Relaxed structures: SnS on ZrSSe

In the stack, the two sheets are strained by up to about 3% to share a cell.

The stack (S28Se12Sn16Zr12), relaxed in r2SCAN+rVV10:
68
Lattice="9.7214 0 0 2.8964 14.5545 0 0 0 23.244" pbc="T T F"
S 7.631 0.409 6.984
S 1.395 1.619 6.988
S 4.879 2.824 6.991
S 8.362 4.037 6.987
S 2.124 5.248 6.985
S 5.599 6.458 6.981
S 9.081 7.67 6.977
S 2.846 8.889 6.97
S 6.326 10.11 6.967
S 9.804 11.333 6.969
S 3.563 12.539 6.973
S 7.046 13.745 6.981
Zr -0.001 0 8.381
Zr 3.484 1.209 8.393
Zr 6.969 2.434 8.404
Zr 0.73 3.641 8.403
Zr 4.213 4.848 8.399
Zr 7.695 6.069 8.388
Zr 1.455 7.279 8.382
Zr 4.936 8.49 8.378
Zr 8.417 9.71 8.378
Zr 2.173 10.913 8.38
Zr 5.653 12.119 8.381
Zr 9.136 13.343 8.383
Se 5.564 0.801 10.037
Se 9.048 2.021 10.043
Se 2.812 3.234 10.047
Se 6.296 4.448 10.047
Se 9.778 5.665 10.044
Se 3.539 6.876 10.032
Se 7.017 8.09 10.013
Se 10.496 9.302 10.006
Se 4.252 10.506 10.016
Se 7.733 11.72 10.031
Se 11.22 12.942 10.035
Se 4.981 14.145 10.031
Sn 0.519 0.255 13.299
Sn 4.536 2.081 13.3
Sn 8.543 3.901 13.288
Sn 2.82 5.705 13.295
Sn 6.819 7.517 13.343
Sn 5.144 11.184 13.335
Sn 9.141 12.996 13.3
Sn 10.843 9.35 13.365
S 6.967 1.001 13.672
S 1.238 2.813 13.675
S 5.246 4.64 13.686
S 9.257 6.469 13.679
S 3.552 8.275 13.665
S 7.566 10.079 13.669
S 11.576 11.9 13.682
S 5.865 13.739 13.68
S 0.09 0.078 15.843
S 4.097 1.904 15.839
S 8.098 3.724 15.826
S 2.387 5.547 15.839
S 8.707 12.82 15.839
S 6.393 7.358 15.881
S 10.405 9.179 15.893
S 4.698 10.998 15.866
Sn 7.389 1.167 16.209
Sn 1.677 2.988 16.213
Sn 5.678 4.798 16.223
Sn 9.687 6.617 16.218
Sn 3.97 8.439 16.212
Sn 7.982 10.268 16.214
Sn 11.992 12.082 16.22
Sn 6.284 13.904 16.214
